Relaxed crystal structures

HfF4 (P42/m), relaxed in r2SCAN:
{"group": "P4_2/m", "cell": {"a": 7.867, "c": 7.681}, "sites": [["Hf", "8k", 0.1805, 0.3174, 0.2302], ["F", "4i", 0, 0.5, 0.2986], ["F", "4j", 0.1645, 0.4615, 0], ["F", "4j", 0.2084, 0.1717, 0], ["F", "4j", 0.3182, 0.8049, 0], ["F", "8k", 0.0597, 0.7885, 0.193], ["F", "8k", 0.2967, 0.5629, 0.2873]]}

CsCuHfTe3 (P21/m), relaxed in r2SCAN:
{"group": "P2_1/m", "cell": {"a": 10.019, "b": 4.181, "c": 10.746, "beta": 115.67}, "sites": [["Cs", "2e", 0.2344, 0.25, 0.2594], ["Cu", "2e", 0.0848, 0.25, 0.5999], ["Hf", "2e", 0.692, 0.25, 0.1672], ["Te", "2e", 0.1204, 0.25, 0.8557], ["Te", "2e", 0.5244, 0.25, 0.8591], ["Te", "2e", 0.789, 0.25, 0.4537]]}

CsCuHfTe3 (Cmcm), relaxed in r2SCAN:
{"group": "Cmcm", "cell": {"a": 4.16, "b": 17.197, "c": 10.946}, "sites": [["Cs", "4c", 0, 0.7473, 0.25], ["Cu", "4c", 0, 0.4685, 0.25], ["Hf", "4a", 0, 0, 0], ["Te", "8f", 0, 0.3862, 0.0521], ["Te", "4c", 0, 0.0601, 0.25]]}

HfSbTe (C2/m), relaxed in r2SCAN:
{"group": "C2/m", "cell": {"a": 10.623, "b": 3.808, "c": 8.636, "beta": 120.27}, "sites": [["Hf", "4i", 0.1554, 0, 0.1911], ["Te", "4i", 0.4111, 0, 0.112], ["Sb", "4i", 0.1444, 0, 0.5283]]}

Ag2HfF7 (C2/c), relaxed in r2SCAN:
{"group": "C2/c", "cell": {"a": 11.885, "b": 6.285, "c": 7.378, "beta": 120.18}, "sites": [["Ag", "8f", 0.1643, -0.0049, 0.2274], ["Hf", "4e", 0, 0.5054, 0.25], ["F", "4e", 0, 0.884, 0.25], ["F", "8f", 0.0753, 0.3588, 0.054], ["F", "8f", 0.1214, 0.2628, 0.4203], ["F", "8f", 0.1837, 0.3696, 0.8267]]}

Ag2HfF7 (Cmcm), relaxed in r2SCAN:
{"group": "Cmcm", "cell": {"a": 6.947, "b": 10.656, "c": 8.096}, "sites": [["Ag", "4a", 0, 0, 0], ["Ag", "4c", 0, 0.6968, 0.25], ["Hf", "4c", 0, 0.3024, 0.25], ["F", "4c", 0, 0.4892, 0.25], ["F", "8g", 0.2879, 0.3622, 0.25], ["F", "8g", 0.1706, 0.1416, 0.25], ["F", "8f", 0, 0.2901, 0.0027]]}

PrHfF7 (P21), relaxed in r2SCAN:
{"group": "P2_1", "cell": {"a": 6.286, "b": 5.839, "c": 8.446, "beta": 102.38}, "sites": [["Pr", "2a", 0.1585, 0, 0.1878], ["Hf", "2a", 0.3098, 0.9897, 0.7236], ["F", "2a", 0.0686, 0.2172, 0.7128], ["F", "2a", 0.0648, 0.325, 0.0301], ["F", "2a", 0.1016, 0.7258, 0.7073], ["F", "2a", 0.2627, 0.9988, 0.4824], ["F", "2a", 0.3543, 0.9803, 0.9655], ["F", "2a", 0.4582, 0.2535, 0.2703], ["F", "2a", 0.4548, 0.7278, 0.2568]]}
